Relaxed structures from a DFT study of a vacancy of O in TiO2 (I41/amd)

They can include metastable forms and reference structures, such as a clean host or a free molecule. Learned potentials proposed many of the starting structures, and made any amorphous part.

A periodic cell (107 O and 54 Ti atoms, charge +2), relaxed in HSE06:
161
Lattice="-3.7593 7.5187 9.5863 -7.5187 3.7593 -9.5863 -13.1577 -1.8797 4.7931" pbc="T T T"
Ti -9.376 3.77 -7.169
O -7.523 3.766 -6.753
O -11.281 3.765 -6.732
O -13.154 3.779 -5.194
O -9.407 3.782 -5.188
Ti -11.285 3.655 -4.821
Ti -15.035 3.773 -4.783
Ti -7.514 3.763 -4.772
O -18.795 1.885 -4.356
O -15.038 1.888 -4.37
O -11.281 1.857 -4.37
O -7.512 1.882 -4.363
O -3.711 1.872 -4.386
O -7.504 5.642 -4.369
O -11.284 5.639 -4.208
O -18.795 3.767 -2.818
O -15 3.776 -2.81
O -7.57 3.767 -2.801
O -11.268 3.655 -2.743
Ti -18.792 1.89 -2.382
Ti -15.05 1.878 -2.408
Ti -7.52 1.876 -2.398
Ti -3.764 1.877 -2.417
Ti -15.031 5.652 -2.398
Ti -7.537 5.652 -2.402
Ti -11.259 1.728 -2.348
Ti -11.272 5.344 -2.29
O -9.395 1.831 -1.971
O -16.918 1.898 -1.979
O -13.16 1.875 -1.979
O -5.642 1.882 -1.99
O -16.901 5.648 -1.981
O -13.111 5.742 -1.976
O -9.446 5.735 -1.982
O -18.794 1.876 -0.406
O -15.041 1.927 -0.424
O -11.276 1.883 -0.417
O -7.518 1.861 -0.416
O -3.757 1.872 -0.434
O -18.793 5.639 -0.428
O -11.276 5.589 -0.371
O -7.536 5.638 -0.432
O -15.024 5.653 -0.425
O -11.279 9.411 -0.351
Ti -16.917 1.883 0.003
Ti -9.386 1.88 0.013
Ti -5.645 1.869 -0.014
Ti -1.904 1.87 -0.02
Ti -13.177 2.029 -0.048
Ti -20.672 5.641 -0.01
Ti -16.922 5.642 -0.002
Ti -5.644 5.632 -0.025
Ti -13.173 5.717 0.014
Ti -9.386 5.663 0.035
Ti -13.199 9.417 0.034
O -13.167 0.1 0.345
O -9.433 -0.017 0.416
O -5.64 -0.008 0.423
O -1.887 0.003 0.435
O -16.919 3.766 0.415
O -13.163 3.809 0.417
O -9.387 3.757 0.416
O -5.659 3.753 0.386
O -16.928 7.516 0.427
O -13.145 7.54 0.444
O -9.399 7.526 0.442
O -16.926 1.878 1.968
O -13.155 1.906 1.971
O -9.396 1.871 1.975
O -5.644 1.873 1.959
O -1.871 1.877 1.962
O -20.697 5.646 1.973
O -16.921 5.639 1.976
O -9.395 5.645 1.984
O -5.639 5.632 1.957
O -13.158 5.663 1.996
O -16.917 9.398 1.988
O -13.177 9.412 2.017
O -9.38 9.404 2.012
Ti -9.401 -0.014 2.388
Ti -5.661 0 2.39
Ti -13.151 0.11 2.43
Ti -16.932 3.764 2.38
Ti -13.148 3.814 2.427
Ti -9.403 3.753 2.384
Ti -5.678 3.754 2.351
Ti -20.682 7.513 2.408
Ti -16.936 7.517 2.397
Ti -13.144 7.545 2.441
Ti -9.394 7.526 2.425
O -3.758 3.747 2.746
O -15.03 -0.015 2.794
O -11.28 -0.011 2.801
O -7.516 -0.001 2.82
O -18.814 3.768 2.8
O -15.043 3.762 2.804
O -11.276 3.768 2.81
O -7.532 3.771 2.793
O -18.803 7.519 2.821
O -15.04 7.509 2.827
O -11.267 7.533 2.833
O -7.502 7.519 2.831
O -22.553 7.559 2.876
O -13.154 -0.002 4.339
O -5.648 3.702 4.311
O -9.401 -0.002 4.372
O -16.929 3.745 4.359
O -13.156 3.768 4.364
O -9.394 3.758 4.368
O -20.666 7.51 4.395
O -16.921 7.51 4.38
O -13.153 7.516 4.388
O -9.382 7.51 4.392
Ti -3.763 3.54 4.632
Ti -11.255 0 4.802
Ti -15.052 3.734 4.75
Ti -11.261 3.762 4.794
Ti -7.516 3.763 4.782
Ti -22.524 7.522 4.838
Ti -18.796 7.525 4.806
Ti -15.049 7.465 4.763
Ti -11.264 7.514 4.812
Ti -7.5 7.504 4.801
O -15.019 1.866 5.174
O -11.276 1.88 5.204
O -7.529 1.887 5.215
O -18.802 5.633 5.208
O -15.038 5.616 5.196
O -11.275 5.639 5.215
O -7.498 5.63 5.216
O -3.759 4.763 5.937
O -15.05 3.738 6.748
O -11.265 3.762 6.764
O -7.504 3.769 6.768
O -18.81 7.52 6.775
O -15.033 7.469 6.772
O -11.276 7.511 6.776
O -7.528 7.514 6.768
Ti -14.989 1.859 7.156
Ti -11.26 1.886 7.18
Ti -18.809 5.616 7.158
Ti -15.022 5.561 7.178
Ti -11.272 5.636 7.194
Ti -7.521 5.635 7.2
Ti -3.756 5.875 7.338
O -13.138 1.9 7.586
O -13.171 5.625 7.617
O -9.401 5.639 7.618
O -16.919 5.689 7.567
O -5.646 5.689 7.669
O -15.025 1.814 9.104
O -18.75 5.545 9.176
O -15.083 5.539 9.169
O -11.293 5.629 9.172
O -7.535 5.621 9.188
Ti -16.922 5.926 9.487
Ti -13.163 5.624 9.59
Ti -9.413 5.633 9.596
O -13.173 3.748 10.008
O -16.91 5.662 11.419
O -13.154 5.63 11.563

A periodic cell (107 O and 54 Ti atoms, charge +2), relaxed in DD-r2SCAN (16.6% exact exchange):
161
Lattice="-3.7584 7.5168 9.5413 -7.5168 3.7584 -9.5413 -13.1544 -1.8792 4.7706" pbc="T T T"
Ti -9.382 3.769 -7.143
O -11.278 3.759 -6.714
O -7.526 3.752 -6.729
O -13.14 3.813 -5.157
O -9.414 3.815 -5.155
Ti -11.281 3.659 -4.79
Ti -15.03 3.766 -4.758
Ti -7.516 3.762 -4.755
O -18.794 1.877 -4.351
O -15.025 1.88 -4.354
O -11.279 1.867 -4.377
O -7.528 1.881 -4.353
O -3.732 1.866 -4.361
O -7.499 5.637 -4.357
O -11.277 5.813 -4.124
O -11.269 3.67 -2.762
O -18.788 3.756 -2.793
O -14.992 3.766 -2.787
O -7.563 3.763 -2.781
Ti -18.789 1.881 -2.374
Ti -15.043 1.87 -2.393
Ti -7.52 1.874 -2.388
Ti -3.762 1.875 -2.397
Ti -15.021 5.642 -2.386
Ti -7.531 5.643 -2.385
Ti -11.262 1.736 -2.342
Ti -11.268 5.364 -2.296
O -9.398 1.838 -1.972
O -16.913 1.888 -1.976
O -13.154 1.869 -1.976
O -5.64 1.872 -1.985
O -16.893 5.636 -1.979
O -13.113 5.74 -1.967
O -9.435 5.734 -1.968
O -18.793 1.87 -0.402
O -15.035 1.886 -0.411
O -11.275 1.851 -0.412
O -7.52 1.862 -0.41
O -3.761 1.871 -0.415
O -18.779 5.635 -0.419
O -15.02 5.639 -0.415
O -11.273 5.603 -0.363
O -7.531 5.63 -0.417
O -11.276 9.426 -0.358
Ti -16.916 1.875 0.004
Ti -9.382 1.871 0.014
Ti -5.642 1.868 -0.012
Ti -1.902 1.865 -0.013
Ti -13.173 1.96 -0.035
Ti -20.654 5.634 -0.005
Ti -16.91 5.634 0.003
Ti -5.642 5.633 -0.015
Ti -13.164 5.685 0.015
Ti -9.385 5.653 0.035
Ti -13.17 9.395 0.026
Ti -9.386 9.386 0.037
O -13.158 0.015 0.37
O -9.408 -0.021 0.417
O -5.635 -0.008 0.417
O -1.883 -0.001 0.42
O -16.908 3.756 0.406
O -13.156 3.778 0.397
O -9.401 3.75 0.405
O -5.66 3.751 0.386
O -16.906 7.515 0.414
O -13.141 7.528 0.436
O -9.398 7.517 0.437
O -16.926 1.874 1.97
O -13.157 1.903 1.958
O -9.392 1.866 1.974
O -5.648 1.872 1.962
O -1.873 1.874 1.967
O -20.67 5.634 1.968
O -16.923 5.634 1.971
O -13.16 5.649 1.987
O -9.394 5.638 1.987
O -5.643 5.63 1.961
O -16.906 9.393 1.984
O -13.174 9.402 2.004
O -9.385 9.395 1.998
Ti -5.705 3.749 2.345
Ti -9.397 -0.017 2.387
Ti -5.652 0 2.38
Ti -13.147 0.12 2.436
Ti -9.421 3.747 2.374
Ti -16.93 3.756 2.372
Ti -13.155 3.805 2.401
Ti -20.682 7.5 2.393
Ti -16.932 7.515 2.382
Ti -13.144 7.538 2.421
Ti -9.394 7.516 2.416
O -3.758 3.75 2.734
O -15.031 0.012 2.792
O -11.272 0.016 2.798
O -7.511 -0.02 2.806
O -18.807 3.76 2.787
O -15.042 3.756 2.787
O -11.283 3.758 2.789
O -7.539 3.757 2.771
O -22.581 7.436 2.82
O -18.803 7.514 2.798
O -15.039 7.496 2.803
O -11.271 7.523 2.811
O -7.504 7.517 2.816
O -5.659 3.732 4.308
O -13.152 0.014 4.351
O -9.392 -0.01 4.368
O -16.924 3.745 4.351
O -13.157 3.76 4.35
O -9.402 3.755 4.35
O -20.677 7.522 4.364
O -16.922 7.505 4.362
O -13.158 7.509 4.373
O -9.389 7.51 4.38
Ti -3.762 3.711 4.578
Ti -15.049 3.732 4.738
Ti -15.049 7.454 4.738
Ti -11.255 -0.007 4.785
Ti -11.271 3.758 4.775
Ti -7.529 3.756 4.763
Ti -18.798 7.517 4.777
Ti -11.27 7.51 4.788
Ti -7.506 7.5 4.786
O -15.022 1.868 5.158
O -11.264 1.878 5.18
O -7.529 1.88 5.183
O -18.802 5.632 5.184
O -15.042 5.614 5.175
O -11.279 5.635 5.186
O -7.519 5.625 5.186
O -3.759 5.311 5.489
O -15.034 3.741 6.733
O -11.266 3.759 6.744
O -7.521 3.757 6.738
O -15.043 7.473 6.741
O -18.796 7.51 6.751
O -11.273 7.509 6.751
O -7.488 7.503 6.756
Ti -14.96 1.858 7.128
Ti -11.24 1.881 7.146
Ti -18.803 5.618 7.145
Ti -15.02 5.566 7.164
Ti -11.268 5.633 7.163
Ti -7.513 5.622 7.162
Ti -3.755 5.89 7.245
O -13.127 1.882 7.542
O -16.914 5.646 7.578
O -13.164 5.632 7.58
O -9.392 5.635 7.572
O -5.61 5.568 7.59
O -15.01 1.849 9.08
O -15.057 5.546 9.148
O -11.277 5.626 9.137
O -7.513 5.637 9.133
O -18.765 5.553 9.155
Ti -9.398 5.631 9.545
Ti -16.918 5.778 9.509
Ti -13.152 5.621 9.551
O -13.146 3.745 9.956
O -13.19 5.62 11.527
O -16.906 5.707 11.511

A periodic cell (107 O and 54 Ti atoms, charge +2), relaxed in r2SCAN:
161
Lattice="-3.7774 7.5549 9.5809 -7.5549 3.7774 -9.5809 -13.221 -1.8887 4.7904" pbc="T T T"
Ti -9.429 3.787 -7.173
O -7.564 3.771 -6.76
O -11.335 3.779 -6.744
O -13.206 3.835 -5.174
O -9.462 3.837 -5.173
Ti -11.339 3.677 -4.809
Ti -15.106 3.786 -4.777
Ti -7.555 3.782 -4.775
O -18.89 1.886 -4.374
O -15.1 1.89 -4.375
O -11.336 1.876 -4.397
O -7.566 1.891 -4.374
O -3.75 1.876 -4.383
O -7.536 5.666 -4.378
O -11.334 5.846 -4.143
O -11.326 3.688 -2.769
O -18.884 3.775 -2.801
O -15.067 3.785 -2.795
O -7.602 3.782 -2.789
Ti -11.318 1.743 -2.351
Ti -18.884 1.889 -2.384
Ti -15.118 1.878 -2.403
Ti -7.558 1.883 -2.398
Ti -3.78 1.883 -2.407
Ti -15.094 5.67 -2.396
Ti -7.571 5.671 -2.395
Ti -11.324 5.393 -2.309
O -9.446 1.847 -1.984
O -16.999 1.898 -1.988
O -13.221 1.878 -1.987
O -5.669 1.882 -1.997
O -16.978 5.665 -1.991
O -13.18 5.773 -1.979
O -9.482 5.767 -1.98
O -18.888 1.879 -0.4
O -15.111 1.895 -0.409
O -11.332 1.859 -0.41
O -7.558 1.871 -0.408
O -3.78 1.88 -0.413
O -11.33 5.635 -0.363
O -18.874 5.664 -0.418
O -15.096 5.665 -0.414
O -7.569 5.657 -0.415
O -11.333 9.471 -0.358
Ti -17.003 1.885 0.004
Ti -9.43 1.88 0.014
Ti -5.671 1.877 -0.012
Ti -1.912 1.875 -0.013
Ti -13.241 1.97 -0.035
Ti -20.758 5.663 -0.005
Ti -16.995 5.663 0.003
Ti -13.23 5.715 0.014
Ti -9.434 5.683 0.034
Ti -5.671 5.663 -0.015
Ti -13.236 9.443 0.024
Ti -9.435 9.433 0.036
O -13.225 0.014 0.37
O -9.455 -0.022 0.416
O -5.663 -0.008 0.415
O -1.891 -0.002 0.418
O -16.994 3.774 0.405
O -13.221 3.798 0.394
O -9.45 3.769 0.403
O -5.687 3.77 0.384
O -16.99 7.553 0.412
O -13.209 7.567 0.435
O -9.443 7.555 0.436
O -17.012 1.884 1.981
O -13.224 1.914 1.969
O -9.439 1.875 1.985
O -5.677 1.881 1.974
O -1.883 1.883 1.979
O -20.772 5.663 1.979
O -17.009 5.662 1.983
O -13.226 5.677 1.999
O -9.442 5.666 1.998
O -5.672 5.659 1.973
O -16.99 9.441 1.995
O -9.434 9.442 2.01
O -13.241 9.45 2.015
Ti -9.444 -0.018 2.397
Ti -5.681 -0.001 2.39
Ti -13.212 0.122 2.447
Ti -17.017 3.775 2.382
Ti -13.222 3.826 2.411
Ti -9.469 3.765 2.383
Ti -5.735 3.768 2.354
Ti -20.787 7.537 2.403
Ti -17.018 7.553 2.392
Ti -13.211 7.577 2.431
Ti -9.44 7.554 2.426
O -3.778 3.77 2.74
O -15.107 0.012 2.8
O -11.329 0.018 2.806
O -7.549 -0.022 2.815
O -18.902 3.779 2.796
O -15.118 3.775 2.795
O -11.34 3.777 2.797
O -7.578 3.777 2.779
O -22.695 7.469 2.827
O -15.115 7.533 2.812
O -18.898 7.553 2.806
O -11.328 7.562 2.819
O -7.542 7.556 2.825
O -5.688 3.751 4.331
O -13.218 0.015 4.373
O -9.439 -0.011 4.39
O -17.01 3.764 4.373
O -13.224 3.778 4.371
O -9.45 3.774 4.371
O -17.008 7.543 4.384
O -13.224 7.547 4.395
O -9.436 7.548 4.402
O -20.782 7.561 4.385
Ti -3.782 3.733 4.594
Ti -11.312 -0.006 4.805
Ti -15.125 3.75 4.757
Ti -11.329 3.777 4.795
Ti -7.568 3.776 4.783
Ti -15.126 7.49 4.757
Ti -11.327 7.548 4.808
Ti -7.544 7.538 4.806
Ti -18.894 7.556 4.796
O -15.099 1.878 5.177
O -11.32 1.887 5.198
O -7.568 1.89 5.201
O -15.118 5.642 5.194
O -18.897 5.661 5.202
O -11.336 5.663 5.204
O -7.557 5.654 5.204
O -3.778 5.345 5.504
O -15.11 3.759 6.765
O -11.324 3.778 6.775
O -7.563 3.776 6.769
O -18.891 7.548 6.783
O -15.12 7.509 6.772
O -11.33 7.548 6.783
O -7.525 7.541 6.788
Ti -15.033 1.867 7.158
Ti -11.294 1.89 7.175
Ti -18.897 5.646 7.175
Ti -15.096 5.593 7.195
Ti -7.549 5.65 7.192
Ti -11.324 5.661 7.193
Ti -3.774 5.918 7.272
O -13.193 1.892 7.57
O -5.638 5.592 7.617
O -17 5.673 7.608
O -13.23 5.663 7.608
O -9.44 5.665 7.6
O -15.085 1.859 9.122
O -18.861 5.578 9.197
O -15.133 5.571 9.19
O -11.334 5.654 9.179
O -7.55 5.666 9.174
Ti -13.219 5.65 9.591
Ti -9.445 5.66 9.584
Ti -17.004 5.804 9.55
O -13.212 3.764 9.994
O -13.259 5.648 11.579
O -16.991 5.737 11.565

The perfect supercell (108 O and 54 Ti atoms), relaxed in HSEsol:
162
Lattice="-3.7394 7.4788 9.4999 -7.4788 3.7394 -9.4999 -13.088 -1.8697 4.75" pbc="T T T"
Ti -9.348 3.738 -7.124
O -11.219 3.741 -6.714
O -7.48 3.741 -6.714
O -13.088 3.738 -5.16
O -9.349 3.738 -5.16
Ti -14.959 3.74 -4.749
Ti -11.22 3.74 -4.749
Ti -7.48 3.74 -4.749
O -18.696 1.87 -4.339
O -14.957 1.869 -4.339
O -11.218 1.87 -4.339
O -7.478 1.87 -4.339
O -3.739 1.87 -4.339
O -11.218 5.609 -4.339
O -7.478 5.609 -4.339
O -18.699 3.739 -2.785
O -14.96 3.739 -2.785
O -11.22 3.74 -2.785
O -7.481 3.74 -2.785
O -11.22 7.479 -2.785
Ti -18.697 1.869 -2.374
Ti -14.957 1.869 -2.374
Ti -11.218 1.869 -2.374
Ti -7.479 1.869 -2.374
Ti -3.739 1.869 -2.374
Ti -14.957 5.608 -2.374
Ti -11.218 5.608 -2.374
Ti -7.479 5.608 -2.374
O -16.828 1.871 -1.964
O -13.089 1.871 -1.964
O -9.349 1.871 -1.964
O -5.61 1.871 -1.964
O -16.828 5.61 -1.964
O -13.089 5.61 -1.964
O -9.349 5.611 -1.964
O -18.698 1.868 -0.41
O -14.958 1.868 -0.41
O -11.219 1.868 -0.41
O -7.479 1.868 -0.41
O -3.74 1.868 -0.41
O -18.697 5.608 -0.41
O -14.958 5.608 -0.41
O -11.219 5.608 -0.41
O -7.479 5.608 -0.41
O -11.219 9.347 -0.41
Ti -16.829 1.871 0.001
Ti -13.09 1.871 0.001
Ti -9.35 1.871 0.001
Ti -5.611 1.871 0.001
Ti -1.871 1.871 0.001
Ti -20.568 5.61 0.001
Ti -16.829 5.61 0.001
Ti -13.089 5.61 0.001
Ti -9.35 5.61 0.001
Ti -5.611 5.61 0.001
Ti -13.089 9.349 0.001
Ti -9.35 9.349 0.001
O -13.087 0 0.411
O -9.348 0 0.411
O -5.608 0 0.411
O -1.869 0 0.411
O -16.827 3.739 0.411
O -13.087 3.739 0.411
O -9.348 3.739 0.411
O -5.608 3.739 0.411
O -16.827 7.479 0.411
O -13.087 7.479 0.411
O -9.348 7.479 0.411
O -16.829 1.87 1.965
O -13.09 1.87 1.965
O -9.351 1.87 1.965
O -5.611 1.87 1.965
O -1.872 1.87 1.965
O -20.569 5.609 1.965
O -16.829 5.609 1.965
O -13.09 5.609 1.965
O -9.35 5.609 1.965
O -5.611 5.609 1.965
O -16.829 9.349 1.965
O -13.09 9.349 1.965
O -9.351 9.349 1.965
Ti -13.088 -0.001 2.376
Ti -9.348 -0.001 2.376
Ti -5.609 -0.001 2.375
Ti -16.827 3.738 2.376
Ti -13.088 3.738 2.376
Ti -9.348 3.738 2.376
Ti -5.609 3.738 2.376
Ti -20.566 7.478 2.376
Ti -16.827 7.478 2.375
Ti -13.088 7.478 2.376
Ti -9.348 7.478 2.376
O -14.958 0.001 2.786
O -11.219 0.001 2.786
O -7.48 0.001 2.786
O -18.698 3.741 2.786
O -14.958 3.741 2.786
O -11.219 3.741 2.786
O -7.48 3.741 2.786
O -3.74 3.741 2.786
O -22.437 7.48 2.786
O -18.698 7.48 2.786
O -14.958 7.48 2.786
O -11.219 7.48 2.786
O -7.48 7.48 2.786
O -13.088 -0.001 4.34
O -9.349 -0.001 4.34
O -16.828 3.738 4.34
O -13.088 3.738 4.34
O -9.349 3.738 4.34
O -5.61 3.738 4.34
O -20.567 7.477 4.34
O -16.828 7.477 4.34
O -13.088 7.478 4.34
O -9.349 7.477 4.34
Ti -11.22 0.001 4.751
Ti -14.959 3.74 4.75
Ti -11.22 3.74 4.751
Ti -7.48 3.74 4.751
Ti -3.741 3.74 4.751
Ti -18.699 7.48 4.75
Ti -14.959 7.48 4.751
Ti -11.22 7.48 4.751
Ti -7.48 7.48 4.75
O -14.957 1.87 5.161
O -11.217 1.87 5.161
O -7.478 1.87 5.161
O -18.696 5.609 5.161
O -14.957 5.609 5.161
O -11.218 5.609 5.161
O -7.478 5.609 5.161
O -3.739 5.609 5.161
O -14.96 3.739 6.715
O -11.22 3.74 6.715
O -7.481 3.74 6.715
O -18.699 7.479 6.715
O -14.96 7.479 6.715
O -11.22 7.479 6.715
O -7.481 7.479 6.715
Ti -14.957 1.869 7.126
Ti -11.218 1.869 7.126
Ti -18.697 5.608 7.125
Ti -14.957 5.608 7.125
Ti -11.218 5.608 7.125
Ti -7.479 5.608 7.125
Ti -3.739 5.608 7.126
O -13.089 1.871 7.536
O -16.828 5.61 7.536
O -13.089 5.61 7.536
O -9.349 5.611 7.536
O -5.61 5.611 7.536
O -14.958 1.868 9.09
O -18.698 5.608 9.09
O -14.958 5.608 9.09
O -11.219 5.608 9.09
O -7.479 5.608 9.09
Ti -16.829 5.61 9.5
Ti -13.09 5.61 9.5
Ti -9.35 5.61 9.501
O -13.087 3.739 9.911
O -16.829 5.609 11.465
O -13.09 5.609 11.465

A periodic cell (107 O and 54 Ti atoms, charge +2), relaxed in HSEsol:
161
Lattice="-3.7394 7.4788 9.4999 -7.4788 3.7394 -9.4999 -13.088 -1.8697 4.75" pbc="T T T"
Ti -9.336 3.749 -7.113
O -11.221 3.739 -6.684
O -7.488 3.732 -6.698
O -13.072 3.797 -5.136
O -9.368 3.799 -5.134
Ti -11.224 3.645 -4.768
Ti -14.956 3.746 -4.738
Ti -7.478 3.743 -4.735
O -11.222 1.858 -4.356
O -18.698 1.867 -4.332
O -14.949 1.87 -4.335
O -7.491 1.872 -4.333
O -3.715 1.857 -4.341
O -7.462 5.609 -4.337
O -11.22 5.796 -4.102
O -18.693 3.737 -2.781
O -14.917 3.746 -2.776
O -11.213 3.652 -2.754
O -7.524 3.744 -2.771
Ti -18.695 1.871 -2.365
Ti -14.966 1.861 -2.382
Ti -7.482 1.864 -2.377
Ti -3.742 1.865 -2.385
Ti -14.944 5.614 -2.377
Ti -7.492 5.614 -2.375
Ti -11.206 1.73 -2.334
Ti -11.211 5.339 -2.286
O -9.352 1.831 -1.962
O -16.828 1.877 -1.966
O -13.087 1.859 -1.967
O -5.612 1.863 -1.975
O -16.807 5.608 -1.97
O -13.047 5.71 -1.958
O -9.386 5.703 -1.958
O -11.219 1.838 -0.411
O -18.698 1.861 -0.401
O -14.958 1.872 -0.411
O -7.482 1.853 -0.41
O -3.742 1.861 -0.415
O -18.684 5.606 -0.418
O -14.944 5.608 -0.415
O -11.216 5.574 -0.363
O -7.492 5.6 -0.416
O -11.219 9.382 -0.358
Ti -16.831 1.865 0.003
Ti -13.105 1.938 -0.033
Ti -9.335 1.86 0.013
Ti -5.612 1.858 -0.011
Ti -1.89 1.856 -0.012
Ti -20.549 5.605 -0.005
Ti -16.823 5.605 0.003
Ti -13.098 5.65 0.015
Ti -9.337 5.622 0.034
Ti -5.613 5.606 -0.014
Ti -13.103 9.346 0.026
Ti -9.339 9.338 0.036
O -13.091 0.006 0.378
O -9.358 -0.021 0.417
O -5.607 -0.008 0.416
O -1.873 -0.002 0.42
O -16.821 3.736 0.405
O -9.355 3.73 0.405
O -5.63 3.732 0.387
O -13.089 3.756 0.396
O -16.819 7.476 0.412
O -13.073 7.489 0.434
O -9.352 7.478 0.436
O -13.091 1.894 1.948
O -16.84 1.864 1.96
O -9.345 1.856 1.965
O -5.618 1.863 1.954
O -1.866 1.865 1.959
O -20.566 5.605 1.958
O -16.837 5.605 1.961
O -13.094 5.619 1.976
O -9.345 5.608 1.977
O -5.614 5.603 1.952
O -16.821 9.346 1.973
O -9.339 9.347 1.987
O -13.108 9.354 1.992
Ti -5.677 3.731 2.334
Ti -9.349 -0.017 2.378
Ti -5.623 -0.001 2.37
Ti -13.08 0.118 2.422
Ti -16.844 3.736 2.362
Ti -9.374 3.727 2.364
Ti -13.091 3.783 2.387
Ti -20.577 7.461 2.382
Ti -16.845 7.476 2.371
Ti -13.078 7.498 2.407
Ti -9.346 7.477 2.404
O -3.739 3.733 2.723
O -14.955 0.014 2.782
O -11.216 0.017 2.789
O -7.473 -0.022 2.796
O -18.712 3.742 2.776
O -14.966 3.737 2.776
O -11.227 3.739 2.779
O -7.501 3.737 2.762
O -22.469 7.391 2.806
O -18.708 7.475 2.786
O -14.963 7.458 2.79
O -11.214 7.484 2.8
O -7.467 7.48 2.805
O -13.085 0.013 4.334
O -9.344 -0.009 4.348
O -16.838 3.726 4.331
O -13.091 3.74 4.33
O -9.355 3.736 4.331
O -5.629 3.72 4.291
O -20.574 7.485 4.343
O -16.836 7.468 4.34
O -13.092 7.472 4.352
O -9.342 7.472 4.36
Ti -3.743 3.708 4.556
Ti -14.972 3.715 4.719
Ti -7.493 3.738 4.743
Ti -14.972 7.419 4.717
Ti -11.201 -0.006 4.764
Ti -11.217 3.739 4.754
Ti -18.702 7.479 4.755
Ti -11.214 7.473 4.767
Ti -7.471 7.463 4.765
O -14.946 1.859 5.139
O -11.208 1.868 5.159
O -7.49 1.871 5.161
O -18.707 5.605 5.163
O -14.966 5.586 5.155
O -11.223 5.606 5.165
O -7.483 5.597 5.165
O -3.74 5.321 5.444
O -14.958 3.722 6.703
O -11.211 3.74 6.714
O -7.483 3.737 6.708
O -14.968 7.434 6.709
O -18.699 7.471 6.72
O -11.216 7.472 6.721
O -7.447 7.465 6.726
Ti -14.884 1.85 7.096
Ti -11.182 1.871 7.115
Ti -14.945 5.541 7.133
Ti -18.708 5.592 7.116
Ti -11.211 5.605 7.131
Ti -7.474 5.594 7.13
Ti -3.736 5.861 7.215
O -13.061 1.871 7.512
O -13.097 5.606 7.548
O -9.344 5.607 7.539
O -5.579 5.532 7.555
O -16.828 5.613 7.552
O -14.936 1.847 9.042
O -18.672 5.525 9.114
O -14.979 5.518 9.108
O -11.219 5.597 9.096
O -7.474 5.611 9.091
Ti -13.085 5.593 9.511
Ti -9.35 5.603 9.503
Ti -16.832 5.725 9.474
O -13.077 3.726 9.915
O -13.127 5.592 11.477
O -16.821 5.68 11.472
